Relaxed surfaces of PbSi7Hg8Cu16Te32 (P-42m)

Miller indices refer to the conventional cell with roughly a = 12.2 Å, c = 11.9 Å. A slab's termination, or an adsorbate's site, needn't be the most stable one. Unless it was free, the lattice is the bulk crystal's, which may come from another functional.

A (001) slab (16 Cu, 8 Hg, 1 Pb, 7 Si and 32 Te atoms), relaxed in r2SCAN with the first 24 atoms held:
64
Lattice="12.3412 0 0 0 12.3412 0 0 0 26.2622" pbc="T T F"
Te 1.682 1.682 11.72
Te 7.8 1.7 11.699
Te 4.506 4.506 11.742
Te 10.641 4.541 11.699
Te 1.7 7.8 11.699
Te 7.835 7.835 11.742
Te 4.541 10.641 11.699
Te 10.659 10.659 11.72
Cu 3.144 0.002 13.03
Cu 0.002 3.144 13.03
Cu 12.34 9.197 13.03
Cu 9.197 12.34 13.03
Cu 6.162 3.096 13.119
Cu 3.096 6.162 13.119
Cu 9.245 6.179 13.119
Cu 6.179 9.245 13.119
Te 10.773 1.568 14.264
Te 1.568 10.773 14.264
Te 4.755 1.414 14.476
Te 1.414 4.755 14.476
Te 7.573 4.769 14.482
Te 4.769 7.573 14.482
Te 10.927 7.586 14.476
Te 7.586 10.927 14.476
Te 10.51 1.831 8.402
Te 1.831 10.51 8.402
Te 4.5 1.752 8.478
Te 1.752 4.5 8.478
Te 7.844 4.497 8.463
Te 4.497 7.844 8.463
Te 10.589 7.841 8.478
Te 7.841 10.589 8.478
Cu 2.453 0.5 9.208
Cu 0.5 2.453 9.208
Cu 11.841 9.888 9.208
Cu 9.888 11.841 9.208
Hg 6.171 0 10.042
Hg 0 6.171 10.042
Hg 6.171 6.171 9.965
Hg 0 0 10.077
Si 3.139 3.139 10.081
Si 9.133 3.208 10.104
Si 3.208 9.133 10.104
Si 9.202 9.202 10.081
Si 6.171 6.171 16.019
Si 6.171 0 16.074
Hg 2.822 2.822 16.091
Hg 9.242 3.099 16.104
Si 0 6.171 16.074
Hg 3.099 9.242 16.104
Hg 9.519 9.519 16.091
Pb 0 0 16.236
Te 4.732 4.732 17.545
Te 7.61 7.61 17.545
Te 7.802 1.127 17.694
Te 11.214 4.539 17.694
Te 1.127 7.802 17.694
Te 4.539 11.214 17.694
Cu 6.302 2.967 18.002
Cu 9.374 6.039 18.002
Cu 2.967 6.302 18.002
Cu 6.039 9.374 18.002
Te 1.523 1.523 18.093
Te 10.819 10.819 18.093
